Relaxed point defects in W3Zn2O8 (P63mc)

Each is one defect in a periodic cell, named by the atoms that it adds and removes. Nearby atoms may have rearranged, and its site needn't be the most stable one. Unless it was free, the lattice is the bulk crystal's, which may come from another functional.

Zn in place of one W atom (O48W17Zn13, charge -2), loosely relaxed in r2SCAN:
78
Lattice="0 0 9.9696 8.6664 5.0036 0 0 10.0071 0" pbc="T T T"
Zn 2.803 1.716 0.181
Zn 5.794 6.799 0.276
Zn 8.564 11.596 0.277
O 4.256 10.887 1.169
O 2.925 3.369 1.295
O 1.446 5.832 1.335
O 7.224 5.836 1.334
O 4.335 5.862 1.295
O 1.431 10.791 1.292
O 8.643 13.325 1.294
O 0.176 3.234 1.417
O 5.758 3.363 1.424
O 2.855 8.339 1.424
O 5.731 8.402 1.401
O 7.148 10.849 1.411
W 4.481 9.384 2.433
W 5.667 11.442 2.433
W 0.021 1.42 2.518
W 1.666 4.271 2.521
W 4.167 4.309 2.492
W 2.91 6.472 2.505
Zn 7.327 9.109 2.487
W 1.242 9.242 2.491
W 7.401 14.256 2.503
O 1.415 2.515 3.599
O 4.409 2.588 3.641
O 5.781 4.915 3.634
O 1.522 7.545 3.639
O 2.853 9.899 3.635
O 0.172 4.85 3.726
O 7.438 7.431 3.724
O 4.207 7.583 3.656
O 7.091 12.578 3.659
O 5.874 9.946 3.752
O 2.936 5.027 3.949
O 0.002 9.952 3.946
Zn 5.791 6.739 4.428
Zn 8.613 11.627 4.427
Zn 2.907 11.663 4.477
Zn 2.888 8.333 5.12
Zn 8.635 8.354 5.112
Zn 5.782 13.342 5.12
O 1.426 4.166 6.318
O 4.329 4.179 6.294
O 7.203 4.173 6.307
O 2.875 6.683 6.308
O 8.659 6.685 6.316
O 1.433 9.17 6.294
O 4.328 9.181 6.286
O 7.214 9.176 6.311
O 5.766 11.671 6.285
O 2.879 1.671 6.433
O 5.767 6.679 6.428
O 8.653 11.678 6.427
W 1.248 0.722 7.477
W 2.886 3.559 7.475
W 1.618 5.739 7.485
W 4.144 5.739 7.486
W 7.394 5.733 7.484
W 5.764 8.559 7.479
W 4.508 10.738 7.479
W 7.024 10.741 7.48
W 8.655 13.554 7.484
O 1.54 2.444 8.614
O 4.233 2.457 8.591
O 5.767 5.129 8.613
O 1.326 7.448 8.615
O 4.417 7.459 8.617
O 7.108 7.455 8.634
O 2.875 10.112 8.591
O 8.651 10.129 8.636
O 7.301 12.457 8.615
O 2.883 5.007 8.918
O 8.658 5.003 8.918
O 5.765 10.012 8.912
Zn 5.761 3.351 9.465
Zn 2.866 8.343 9.465
Zn 8.654 8.345 9.49

Zn in place of one W atom (O48W17Zn13, charge -1, atomic moments summing to 0.9 μB), loosely relaxed in r2SCAN:
78
Lattice="0 0 9.9696 8.6664 5.0036 0 0 10.0071 0" pbc="T T T"
Zn 2.812 1.71 0.17
Zn 5.792 6.76 0.24
Zn 8.597 11.614 0.238
O 4.251 10.889 1.244
O 2.922 3.359 1.297
O 1.438 5.833 1.334
O 7.219 5.843 1.333
O 4.333 5.865 1.299
O 1.438 10.796 1.296
O 8.639 13.324 1.299
O 0.151 3.248 1.415
O 5.76 3.351 1.429
O 2.866 8.345 1.429
O 5.681 8.393 1.408
O 7.133 10.893 1.413
W 4.476 9.336 2.44
W 5.708 11.468 2.439
W 0.018 1.427 2.515
W 1.66 4.271 2.517
W 4.158 4.315 2.488
W 2.898 6.467 2.503
Zn 7.328 9.108 2.503
W 1.231 9.246 2.487
W 7.403 14.269 2.503
O 1.415 2.515 3.595
O 4.428 2.57 3.616
O 5.777 4.906 3.635
O 1.528 7.553 3.639
O 4.214 7.585 3.646
O 2.877 9.89 3.611
O 7.092 12.571 3.648
O 0.15 4.858 3.713
O 7.42 7.448 3.711
O 5.81 9.986 3.758
O 2.928 5.022 3.945
O 0.003 9.963 3.944
Zn 5.793 6.723 4.445
Zn 8.628 11.634 4.445
Zn 2.904 11.665 4.474
Zn 5.785 3.342 5.138
Zn 2.885 8.326 5.138
Zn 8.636 8.355 5.119
O 1.426 4.164 6.315
O 4.33 4.176 6.291
O 7.208 4.174 6.304
O 2.877 6.679 6.306
O 8.661 6.687 6.314
O 1.436 9.17 6.291
O 4.33 9.177 6.287
O 7.216 9.175 6.316
O 5.771 11.672 6.287
O 2.885 1.668 6.424
O 5.768 6.679 6.432
O 8.654 11.677 6.431
W 1.249 0.721 7.474
W 2.888 3.557 7.473
W 1.621 5.734 7.484
W 4.142 5.734 7.484
W 7.4 5.734 7.484
W 5.765 8.558 7.483
W 4.512 10.736 7.478
W 7.024 10.74 7.484
W 8.659 13.558 7.482
O 1.544 2.442 8.612
O 4.234 2.45 8.597
O 5.769 5.125 8.613
O 1.332 7.448 8.614
O 4.422 7.454 8.623
O 7.104 7.452 8.643
O 2.882 10.115 8.595
O 8.651 10.132 8.642
O 7.309 12.454 8.621
O 2.884 5.002 8.918
O 8.663 5.004 8.918
O 5.764 10.013 8.92
Zn 5.763 3.349 9.452
Zn 2.867 8.342 9.453
Zn 8.663 8.339 9.476

W in place of one O atom (O47W19Zn12, charge +2), loosely relaxed in r2SCAN:
78
Lattice="0 0 9.9696 8.6664 5.0036 0 0 10.0071 0" pbc="T T T"
Zn 5.833 6.642 0.187
Zn 0.004 6.733 0.186
Zn 2.841 11.646 0.187
O 2.831 3.319 1.265
O 4.383 5.793 1.265
O 1.464 5.901 1.266
O 5.844 8.324 1.265
O 4.292 10.798 1.266
O 7.21 10.905 1.265
O 0.005 3.423 1.415
O 2.966 8.298 1.414
O 5.708 13.302 1.413
O 1.416 0.817 1.456
O 7.259 5.82 1.456
O 0.004 8.377 1.454
W 4.112 4.243 2.438
W 1.624 4.33 2.439
W 2.941 6.443 2.439
W 4.56 9.245 2.438
W 7.051 9.333 2.438
W 5.732 11.446 2.438
W 0.004 1.561 2.59
W 1.352 9.229 2.59
W 7.321 14.231 2.59
O 1.366 2.661 3.632
O 0.004 4.934 3.593
O 5.687 4.853 3.634
O 1.625 7.501 3.637
O 4.275 7.542 3.592
O 7.308 7.664 3.636
O 2.987 9.86 3.631
O 4.398 12.545 3.593
O 7.048 12.504 3.635
O 2.894 5.005 3.877
O 5.781 10.009 3.876
Zn 2.897 1.673 4.448
Zn 0.002 6.666 4.449
Zn 5.774 6.675 4.45
W 0 0.004 4.482
Zn 5.665 3.27 5.128
Zn 0.001 3.469 5.128
Zn 3.003 8.273 5.129
O 0.004 1.57 6.114
O 7.309 4.219 6.115
O 1.361 9.225 6.113
O 1.44 4.175 6.296
O 4.333 4.162 6.295
O 2.898 6.675 6.297
O 4.336 9.165 6.295
O 7.231 9.179 6.296
O 5.773 11.677 6.295
O 0.004 6.688 6.41
O 5.794 6.664 6.41
O 2.879 11.668 6.407
W 1.278 0.737 7.474
W 2.888 3.549 7.467
W 1.633 5.733 7.467
W 4.152 5.729 7.469
W 7.397 5.74 7.472
W 0.003 8.536 7.472
W 5.783 8.554 7.468
W 4.519 10.733 7.466
W 7.04 10.737 7.468
O 1.497 2.427 8.571
O 5.821 5.082 8.564
O 0.002 5.17 8.617
O 4.481 7.422 8.619
O 7.175 7.43 8.57
O 1.356 7.499 8.571
O 2.851 10.088 8.57
O 4.191 12.426 8.617
O 7.312 12.505 8.564
O 2.891 5.003 8.902
O 0.003 10.007 8.901
O 5.779 10.008 8.902
Zn 0.003 3.382 9.452
Zn 2.932 8.317 9.451
Zn 5.74 13.32 9.451

W in place of one O atom (O47W19Zn12, charge +4, atomic moments summing to 1.9 μB), loosely relaxed in r2SCAN:
78
Lattice="0 0 9.9696 8.6664 5.0036 0 0 10.0071 0" pbc="T T T"
Zn 5.729 6.692 0.149
Zn 8.624 11.647 0.148
Zn 2.901 11.661 0.202
O 1.415 0.831 1.294
O 2.862 3.318 1.344
O 1.428 5.817 1.296
O 7.171 5.801 1.266
O 5.734 8.32 1.327
O 7.181 10.824 1.326
O 8.602 13.318 1.252
O 0.002 3.329 1.447
O 4.297 5.818 1.361
O 2.851 8.274 1.416
O 4.291 10.821 1.351
O 5.716 3.318 1.454
W 8.591 6.428 2.416
W 1.21 9.234 2.415
W 1.577 4.242 2.508
W 4.149 4.237 2.51
W 2.828 6.482 2.484
W 4.472 9.259 2.506
W 6.995 9.26 2.479
W 5.744 11.424 2.512
W 7.367 14.242 2.468
O 1.482 7.512 3.535
O 0.006 4.837 3.632
O 5.746 4.857 3.631
O 4.196 7.518 3.612
O 7.366 7.528 3.622
O 2.795 9.773 3.64
O 7.103 12.549 3.624
O 4.377 2.544 3.703
O 5.757 9.96 3.931
O 8.621 14.968 3.902
O 2.872 5.156 3.985
Zn 5.773 6.668 4.467
Zn 8.644 11.655 4.479
Zn 1.636 1.064 4.595
W 2.881 3.306 4.81
Zn 8.562 8.352 5.137
Zn 2.971 8.355 5.189
Zn 5.996 13.351 5.19
O 1.566 4.178 6.227
O 4.292 4.167 6.209
O 0.051 1.703 6.288
O 7.291 4.228 6.317
O 2.928 6.696 6.309
O 4.368 9.214 6.307
O 7.255 9.215 6.3
O 1.482 9.279 6.251
O 5.826 11.723 6.29
O 2.924 1.812 6.356
O 0.058 6.707 6.418
O 5.814 6.699 6.419
W 1.307 0.786 7.53
W 1.661 5.78 7.484
W 4.211 5.77 7.48
W 7.45 5.785 7.49
W 0.073 8.597 7.474
W 5.813 8.595 7.47
W 4.566 10.788 7.456
W 7.077 10.784 7.47
W 2.941 3.582 7.628
O 4.284 2.502 8.644
O 0.05 5.14 8.575
O 5.811 5.126 8.578
O 1.412 7.478 8.57
O 4.465 7.46 8.604
O 7.14 7.478 8.611
O 2.93 10.188 8.623
O 7.389 12.489 8.605
O 1.559 2.519 8.655
O 0.047 0.033 8.926
O 5.805 10.057 8.9
O 2.938 5.119 8.952
Zn 2.935 8.382 9.423
Zn 8.651 8.387 9.458
Zn 5.858 13.366 9.464

W in place of one O atom (O47W19Zn12, charge +6), loosely relaxed in r2SCAN:
78
Lattice="0 0 9.9696 8.6664 5.0036 0 0 10.0071 0" pbc="T T T"
Zn 5.74 6.697 0.138
Zn 8.64 11.643 0.14
Zn 2.902 11.643 0.189
O 1.419 0.825 1.312
O 7.169 5.794 1.266
O 5.721 8.313 1.341
O 7.202 10.811 1.326
O 8.615 13.293 1.266
O 0.019 3.324 1.445
O 2.84 3.289 1.361
O 5.702 3.313 1.448
O 1.454 5.803 1.433
O 4.291 5.812 1.36
O 2.866 8.257 1.431
O 4.296 10.833 1.355
W 8.586 6.409 2.423
W 1.211 9.23 2.423
W 1.547 4.167 2.52
W 4.156 4.244 2.5
W 2.877 6.537 2.536
W 6.988 9.249 2.478
W 4.474 9.285 2.514
W 5.769 11.415 2.5
W 7.365 14.225 2.457
O 0.01 4.798 3.641
O 5.72 4.831 3.627
O 1.491 7.516 3.556
O 4.213 7.517 3.618
O 7.37 7.519 3.626
O 2.791 9.783 3.65
O 7.083 12.543 3.63
O 4.284 2.508 3.733
O 5.771 9.967 3.933
O 8.61 14.971 3.895
O 2.828 5.18 3.969
Zn 5.796 6.648 4.485
Zn 8.636 11.64 4.479
Zn 1.622 1.037 4.67
W 2.948 3.367 4.782
Zn 2.959 8.373 5.216
Zn 8.499 8.36 5.165
Zn 6.05 13.351 5.208
O 1.596 4.169 6.145
O 4.29 4.209 6.153
O 0.068 1.701 6.266
O 2.939 1.83 6.269
O 7.307 4.243 6.324
O 2.924 6.706 6.308
O 4.37 9.216 6.307
O 7.244 9.233 6.317
O 1.479 9.288 6.251
O 5.821 11.736 6.289
O 0.048 6.71 6.416
O 5.819 6.712 6.426
W 4.553 10.796 7.443
W 1.31 0.792 7.531
W 1.64 5.777 7.455
W 4.219 5.777 7.467
W 7.462 5.798 7.49
W 0.078 8.605 7.482
W 5.804 8.611 7.479
W 7.06 10.802 7.48
W 2.943 3.572 7.581
O 1.568 2.534 8.629
O 4.27 2.516 8.622
O 0.052 5.144 8.568
O 5.81 5.124 8.552
O 4.462 7.449 8.603
O 1.418 7.456 8.571
O 7.134 7.485 8.613
O 2.927 10.189 8.623
O 7.396 12.498 8.612
O 0.056 0.047 8.934
O 2.927 5.114 8.913
O 5.778 10.081 8.904
Zn 2.939 8.376 9.418
Zn 8.657 8.385 9.44
Zn 5.851 13.369 9.447

W in place of one O atom (O47W19Zn12, charge -2), loosely relaxed in r2SCAN:
78
Lattice="0 0 9.9696 8.6664 5.0036 0 0 10.0071 0" pbc="T T T"
Zn 5.849 6.63 0.205
Zn 0.001 6.795 0.195
Zn 2.786 11.612 0.195
O 2.836 3.312 1.276
O 4.372 5.787 1.273
O 1.456 5.881 1.273
O 5.841 8.333 1.268
O 4.304 10.809 1.273
O 7.215 10.899 1.275
O 0.001 3.406 1.434
O 2.968 8.295 1.427
O 5.72 13.306 1.436
O 1.459 0.848 1.514
O 7.203 5.849 1.481
O 8.664 13.326 1.514
W 2.927 6.436 2.45
W 4.119 4.237 2.458
W 1.617 4.306 2.461
W 4.56 9.257 2.451
W 7.055 9.325 2.459
W 5.748 11.454 2.462
W 7.379 4.276 2.645
W 8.653 6.48 2.645
W 1.31 9.253 2.651
O 4.351 2.512 3.601
O 4.325 7.51 3.583
O 8.664 9.985 3.601
O 1.347 2.7 3.68
O 5.658 4.84 3.666
O 1.676 7.464 3.663
O 7.302 7.689 3.666
O 3.042 9.829 3.659
O 7.006 12.495 3.679
O 2.891 5 3.893
O 5.784 10.007 3.897
Zn 2.796 1.614 4.455
Zn 5.848 6.629 4.47
Zn 0.002 6.773 4.457
W 0.089 9.957 4.824
Zn 5.647 3.271 5.132
Zn 3.088 8.223 5.116
Zn 8.659 8.481 5.134
O 1.535 9.127 6.016
O 7.149 4.233 6.125
O 8.571 6.699 6.124
O 1.441 4.182 6.311
O 4.309 4.159 6.324
O 2.906 6.649 6.317
O 4.365 9.171 6.316
O 7.221 9.198 6.331
O 5.768 11.67 6.312
O 0.004 6.659 6.427
O 5.753 6.685 6.438
O 2.904 11.681 6.426
W 0.031 8.574 7.409
W 1.261 10.703 7.413
W 2.87 3.541 7.511
W 1.627 5.731 7.507
W 4.142 5.717 7.521
W 7.38 5.744 7.464
W 5.783 8.562 7.517
W 4.516 10.739 7.505
W 7.038 10.758 7.511
O 1.512 2.433 8.613
O 4.229 2.444 8.624
O 1.337 7.456 8.628
O 4.423 7.457 8.62
O 7.114 7.456 8.65
O 2.881 10.126 8.635
O 8.659 10.127 8.624
O 7.319 12.483 8.62
O 5.764 5.123 8.657
O 0.015 10 8.871
O 5.778 10.025 8.949
O 2.872 4.994 8.953
Zn 0 3.338 9.47
Zn 2.88 8.345 9.465
Zn 5.777 13.341 9.471

W in place of one O atom (O47W19Zn12, charge +1, atomic moments summing to 0.9 μB), loosely relaxed in r2SCAN:
78
Lattice="0 0 9.9696 8.6664 5.0036 0 0 10.0071 0" pbc="T T T"
Zn 5.833 6.643 0.184
Zn 0.003 6.734 0.184
Zn 2.839 11.645 0.185
O 2.843 3.323 1.266
O 4.371 5.802 1.264
O 1.46 5.887 1.267
O 5.829 8.328 1.266
O 4.301 10.806 1.267
O 7.211 10.891 1.265
O 5.715 3.3 1.416
O 0.004 3.413 1.417
O 7.233 5.835 1.444
O 0.004 8.348 1.445
O 2.957 8.302 1.418
O 1.442 10.838 1.448
W 1.627 4.317 2.445
W 4.118 4.254 2.443
W 2.929 6.442 2.445
W 4.551 9.255 2.444
W 7.046 9.321 2.443
W 5.743 11.449 2.443
W 0.003 1.526 2.581
W 7.349 4.242 2.578
W 1.321 9.246 2.582
O 4.398 2.539 3.591
O 1.365 2.654 3.639
O 0.003 4.933 3.591
O 5.691 4.856 3.639
O 1.62 7.502 3.64
O 4.274 7.541 3.59
O 7.308 7.658 3.64
O 2.981 9.861 3.639
O 7.052 12.507 3.639
O 2.892 5.004 3.886
O 5.781 10.009 3.882
Zn 2.89 1.668 4.443
Zn 0.002 6.674 4.442
Zn 5.782 6.67 4.442
W 0 10.006 4.576
Zn 5.662 3.268 5.12
Zn 0.002 3.471 5.12
Zn 3.007 8.272 5.12
O 0.006 1.602 6.069
O 1.392 9.209 6.069
O 7.28 14.209 6.072
O 1.442 4.179 6.299
O 4.33 4.163 6.299
O 2.902 6.672 6.299
O 4.341 9.165 6.298
O 7.23 9.183 6.299
O 5.771 11.674 6.298
O 0.004 6.683 6.409
O 5.791 6.668 6.409
O 2.885 11.672 6.409
W 2.888 3.549 7.474
W 1.634 5.736 7.473
W 4.156 5.73 7.475
W 7.406 5.735 7.452
W 0.004 8.548 7.452
W 5.785 8.553 7.473
W 1.27 10.739 7.455
W 4.519 10.732 7.473
W 7.04 10.74 7.475
O 1.511 2.426 8.58
O 0.003 5.149 8.612
O 5.817 5.098 8.578
O 4.462 7.434 8.613
O 7.161 7.429 8.58
O 1.348 7.488 8.581
O 2.858 10.101 8.581
O 4.211 12.437 8.613
O 7.323 12.494 8.578
O 2.892 5.004 8.909
O 0.004 10.008 8.884
O 5.781 10.008 8.91
Zn 5.762 3.326 9.454
Zn 0.003 3.359 9.455
Zn 2.912 8.328 9.455

W in place of one O atom (O47W19Zn12, charge +5, atomic moments summing to 0.9 μB), loosely relaxed in r2SCAN:
78
Lattice="0 0 9.9696 8.6664 5.0036 0 0 10.0071 0" pbc="T T T"
Zn 5.737 6.695 0.145
Zn 2.906 11.649 0.199
Zn 8.628 11.647 0.15
O 1.423 0.829 1.309
O 7.171 5.795 1.268
O 5.735 8.318 1.329
O 7.19 10.82 1.328
O 8.612 13.311 1.26
O 0.02 3.326 1.45
O 2.85 3.3 1.363
O 1.42 5.814 1.373
O 4.292 5.811 1.355
O 2.864 8.264 1.418
O 4.297 10.829 1.356
O 5.713 3.318 1.457
W 8.587 6.415 2.416
W 1.218 9.228 2.418
W 1.57 4.207 2.511
W 4.162 4.238 2.517
W 2.857 6.505 2.494
W 4.478 9.267 2.503
W 7 9.254 2.478
W 5.758 11.423 2.508
W 7.373 14.234 2.465
O 1.496 7.512 3.543
O 0.012 4.819 3.64
O 5.739 4.853 3.628
O 4.205 7.517 3.605
O 7.369 7.52 3.622
O 2.803 9.774 3.644
O 7.102 12.549 3.628
O 4.353 2.544 3.723
O 5.767 9.961 3.927
O 8.626 14.969 3.901
O 2.865 5.189 3.977
Zn 5.779 6.666 4.471
Zn 8.651 11.647 4.476
Zn 1.676 1.072 4.599
W 2.911 3.358 4.803
Zn 8.521 8.35 5.144
Zn 2.96 8.359 5.195
Zn 6.026 13.34 5.194
O 1.578 4.168 6.185
O 4.291 4.196 6.183
O 0.056 1.702 6.276
O 2.912 1.828 6.321
O 7.295 4.233 6.32
O 2.919 6.702 6.32
O 4.363 9.213 6.305
O 7.245 9.221 6.309
O 1.479 9.276 6.258
O 5.816 11.729 6.293
O 0.05 6.702 6.418
O 5.808 6.703 6.42
W 1.301 0.786 7.527
W 1.637 5.776 7.477
W 4.215 5.774 7.476
W 7.451 5.792 7.487
W 0.071 8.596 7.478
W 5.804 8.599 7.474
W 4.555 10.786 7.453
W 7.063 10.791 7.474
W 2.937 3.577 7.613
O 1.56 2.526 8.64
O 4.271 2.507 8.637
O 0.047 5.132 8.569
O 5.805 5.122 8.563
O 1.409 7.46 8.577
O 4.457 7.454 8.6
O 7.131 7.478 8.614
O 2.923 10.191 8.624
O 7.388 12.488 8.611
O 0.044 0.038 8.927
O 2.929 5.129 8.931
O 5.787 10.065 8.9
Zn 2.932 8.381 9.417
Zn 8.648 8.377 9.456
Zn 5.85 13.365 9.46

W in place of one O atom (O47W19Zn12, charge +3, atomic moments summing to 0.9 μB), loosely relaxed in r2SCAN:
78
Lattice="0 0 9.9696 8.6664 5.0036 0 0 10.0071 0" pbc="T T T"
Zn 5.73 6.696 0.156
Zn 2.895 11.677 0.212
Zn 8.619 11.66 0.151
O 1.413 0.842 1.301
O 2.87 3.341 1.345
O 1.388 5.848 1.255
O 7.179 5.819 1.278
O 5.744 8.327 1.322
O 4.288 10.824 1.345
O 7.166 10.837 1.32
O 8.593 13.341 1.25
O 4.302 5.828 1.358
O 2.845 8.294 1.396
O 0.008 3.337 1.464
O 5.726 3.32 1.453
W 8.599 6.443 2.434
W 1.217 9.236 2.413
W 4.159 4.247 2.505
W 1.607 4.273 2.536
W 2.8 6.481 2.45
W 4.475 9.254 2.499
W 7.002 9.276 2.486
W 5.736 11.427 2.514
W 7.364 14.254 2.472
O 1.478 7.519 3.535
O 5.755 4.866 3.64
O 4.199 7.524 3.608
O 7.353 7.534 3.628
O 2.809 9.751 3.626
O 8.648 9.879 3.628
O 7.088 12.559 3.63
O 4.359 2.549 3.698
O 5.748 9.965 3.933
O 8.627 14.964 3.907
O 2.944 5.175 3.978
Zn 5.755 6.674 4.469
Zn 8.637 11.669 4.475
Zn 1.658 1.047 4.588
W 2.805 3.26 4.773
Zn 8.594 8.322 5.108
Zn 2.986 8.34 5.179
Zn 5.955 13.362 5.193
O 1.574 4.168 6.225
O 4.269 4.154 6.201
O 1.488 9.285 6.246
O 0.036 1.711 6.331
O 7.287 4.222 6.314
O 2.929 6.688 6.301
O 4.369 9.209 6.311
O 7.262 9.201 6.288
O 5.825 11.719 6.29
O 2.921 1.79 6.427
O 0.06 6.705 6.413
O 5.819 6.689 6.423
W 1.305 0.777 7.541
W 1.664 5.772 7.479
W 4.207 5.758 7.473
W 7.448 5.77 7.503
W 0.075 8.593 7.47
W 5.823 8.586 7.469
W 4.573 10.781 7.465
W 7.085 10.77 7.46
W 2.945 3.57 7.626
O 4.295 2.495 8.65
O 0.052 5.127 8.561
O 5.806 5.119 8.586
O 1.418 7.477 8.554
O 4.469 7.456 8.599
O 7.142 7.473 8.622
O 2.935 10.184 8.629
O 7.394 12.479 8.603
O 1.561 2.511 8.67
O 2.938 5.11 8.948
O 0.044 10.019 8.935
O 5.823 10.045 8.897
Zn 2.936 8.375 9.415
Zn 8.655 8.389 9.477
Zn 5.865 13.36 9.468

W in place of one O atom (O47W19Zn12, charge -1, atomic moments summing to 0.9 μB), loosely relaxed in r2SCAN:
78
Lattice="0 0 9.9696 8.6664 5.0036 0 0 10.0071 0" pbc="T T T"
Zn 5.849 6.631 0.207
Zn 0.002 6.776 0.199
Zn 2.806 11.625 0.199
O 2.843 3.317 1.284
O 4.367 5.799 1.281
O 1.454 5.877 1.284
O 5.83 8.33 1.28
O 4.307 10.812 1.284
O 7.217 10.891 1.284
O 0.002 3.405 1.436
O 2.961 8.297 1.432
O 5.719 13.308 1.439
O 1.455 0.846 1.487
O 7.213 5.846 1.475
O 8.665 13.332 1.489
W 4.12 4.248 2.463
W 1.622 4.305 2.467
W 2.923 6.439 2.462
W 4.551 9.258 2.461
W 7.05 9.318 2.463
W 5.752 11.453 2.467
W 7.38 4.266 2.624
W 8.664 6.487 2.625
W 1.303 9.259 2.622
O 4.375 2.525 3.611
O 0 4.953 3.611
O 4.299 7.524 3.604
O 1.357 2.672 3.676
O 5.675 4.848 3.662
O 1.642 7.482 3.662
O 7.305 7.672 3.663
O 3.01 9.848 3.659
O 7.034 12.501 3.676
O 2.891 5 3.905
O 5.782 10.006 3.904
Zn 5.822 6.645 4.47
Zn 0.002 6.716 4.463
Zn 2.845 11.647 4.463
W 0.044 9.978 4.764
Zn 5.649 3.272 5.137
Zn 3.048 8.246 5.127
Zn 8.659 8.475 5.14
O 1.472 9.16 6.015
O 7.184 4.227 6.083
O 8.595 6.665 6.084
O 1.437 4.184 6.321
O 4.312 4.161 6.329
O 2.903 6.66 6.325
O 4.351 9.167 6.325
O 7.22 9.196 6.329
O 5.764 11.672 6.321
O 0.002 6.671 6.43
O 5.767 6.677 6.438
O 2.893 11.676 6.431
W 0.016 8.576 7.421
W 1.256 10.712 7.427
W 2.87 3.543 7.51
W 1.627 5.736 7.508
W 4.148 5.723 7.515
W 7.4 5.729 7.462
W 5.784 8.557 7.512
W 4.514 10.734 7.508
W 7.037 10.755 7.51
O 1.52 2.427 8.618
O 4.231 2.446 8.622
O 5.789 5.12 8.644
O 7.129 7.437 8.638
O 1.331 7.463 8.629
O 4.43 7.451 8.622
O 2.874 10.128 8.634
O 8.662 10.125 8.621
O 7.328 12.482 8.623
O 2.879 4.999 8.95
O 0.017 9.998 8.89
O 5.78 10.017 8.949
Zn 0.003 3.338 9.472
Zn 2.885 8.341 9.467
Zn 5.778 13.339 9.474

W in place of one Zn atom (O48W19Zn11, charge +2, atomic moments summing to 1.9 μB), loosely relaxed in r2SCAN:
78
Lattice="0 0 9.9696 8.6664 5.0036 0 0 10.0071 0" pbc="T T T"
Zn 0.002 6.675 0.168
Zn 5.773 6.669 0.167
Zn 2.891 11.674 0.168
O 1.447 0.845 1.32
O 2.878 3.324 1.322
O 1.43 5.834 1.322
O 4.33 5.837 1.302
O 7.214 5.846 1.313
O -0.001 8.338 1.301
O 5.78 8.33 1.314
O 4.33 10.842 1.301
O 7.234 10.84 1.319
O 5.775 3.335 1.439
O 2.887 8.339 1.438
O 8.663 8.339 1.464
W 1.651 4.289 2.478
W 4.15 4.282 2.487
W 8.659 6.429 2.472
W 2.895 6.461 2.487
W 1.256 9.271 2.485
W 4.509 9.286 2.485
W 7.007 9.292 2.472
W 5.767 11.461 2.486
W 7.407 14.275 2.485
O 4.435 2.562 3.624
O 5.776 4.886 3.62
O 1.546 7.564 3.624
O 4.231 7.565 3.62
O 2.886 9.89 3.622
O 7.119 12.566 3.62
O 1.309 2.572 3.72
O 7.338 7.574 3.704
O 8.659 9.858 3.718
O 2.896 5.01 3.925
O 5.765 10.01 3.922
O 8.663 15 3.92
Zn 5.713 6.635 4.481
Zn 2.952 11.639 4.481
Zn 8.665 11.75 4.482
W 8.659 8.338 5.139
Zn 5.778 3.338 5.157
Zn 2.89 8.339 5.157
O 0.013 1.711 6.275
O 1.408 4.149 6.293
O 4.331 4.168 6.293
O 7.223 4.179 6.293
O 2.886 6.671 6.294
O 1.449 9.182 6.293
O 4.341 9.17 6.294
O 7.264 9.166 6.276
O 5.788 11.676 6.294
O 2.891 1.669 6.428
O 0.001 6.675 6.429
O 5.781 6.675 6.429
W 2.905 3.543 7.489
W 1.63 5.749 7.49
W 4.145 5.729 7.47
W 7.394 5.727 7.486
W 5.766 8.545 7.487
W 0.004 8.56 7.469
W 1.279 10.727 7.491
W 4.525 10.736 7.469
W 7.04 10.757 7.492
O 1.532 2.453 8.589
O 4.229 2.452 8.615
O 0 5.104 8.589
O 5.793 5.126 8.616
O 1.348 7.441 8.616
O 4.446 7.459 8.615
O 7.147 7.463 8.574
O 2.882 10.123 8.613
O 7.32 12.446 8.615
O 0.002 0.004 8.91
O 2.891 5.005 8.912
O 5.781 10.008 8.911
Zn 0.004 3.339 9.474
Zn 5.777 3.339 9.46
Zn 2.89 8.339 9.459

W in place of one Zn atom (O48W19Zn11, charge +3, atomic moments summing to 1 μB), loosely relaxed in r2SCAN:
78
Lattice="0 0 9.9696 8.6664 5.0036 0 0 10.0071 0" pbc="T T T"
Zn 0.002 6.677 0.175
Zn 5.773 6.669 0.178
Zn 2.892 11.675 0.176
O 1.448 0.862 1.332
O 2.87 3.323 1.331
O 1.425 5.832 1.324
O 4.326 5.835 1.295
O 7.217 5.858 1.323
O 0.002 8.346 1.298
O 5.79 8.328 1.322
O 4.336 10.844 1.298
O 7.243 10.837 1.325
O 5.778 3.337 1.438
O 2.886 8.346 1.438
O 8.663 8.339 1.48
W 1.654 4.298 2.484
W 4.155 4.282 2.484
W 8.659 6.424 2.486
W 2.896 6.466 2.483
W 1.255 9.278 2.486
W 4.512 9.29 2.484
W 7.006 9.296 2.479
W 5.77 11.465 2.484
W 7.41 14.277 2.486
O 4.437 2.562 3.622
O 5.777 4.885 3.618
O 1.549 7.57 3.619
O 4.231 7.567 3.615
O 2.889 9.893 3.621
O 7.12 12.57 3.618
O 1.287 2.597 3.791
O 7.35 7.588 3.756
O 8.662 9.849 3.764
O 2.905 5.018 3.921
O 5.762 10.017 3.924
O 8.663 14.993 3.928
Zn 5.689 6.622 4.479
Zn 0.002 6.768 4.479
Zn 2.967 11.633 4.482
Zn 2.888 8.343 5.144
Zn 5.778 13.34 5.145
W 8.647 8.344 5.16
O 1.42 4.132 6.239
O 7.287 9.146 6.242
O 0.029 1.722 6.252
O 4.335 4.164 6.3
O 7.217 4.174 6.293
O 2.887 6.675 6.295
O 1.447 9.178 6.296
O 4.339 9.163 6.295
O 5.787 11.671 6.294
O 5.781 6.675 6.428
O 2.895 11.669 6.429
O 8.662 11.674 6.427
W 2.905 3.53 7.481
W 4.145 5.73 7.465
W 7.385 5.72 7.484
W 1.623 5.753 7.475
W 5.755 8.536 7.493
W -0.001 8.557 7.464
W 1.281 10.726 7.489
W 4.523 10.732 7.465
W 7.04 10.76 7.494
O 0.002 5.08 8.55
O 7.16 7.469 8.542
O 1.523 2.459 8.567
O 4.223 2.453 8.61
O 5.799 5.129 8.616
O 1.347 7.427 8.61
O 4.449 7.464 8.618
O 2.873 10.126 8.612
O 7.313 12.431 8.614
O 2.873 4.995 8.896
O 8.665 5.012 8.904
O 5.785 10.002 8.908
Zn 0.006 3.335 9.488
Zn 5.774 3.338 9.464
Zn 2.883 8.34 9.464
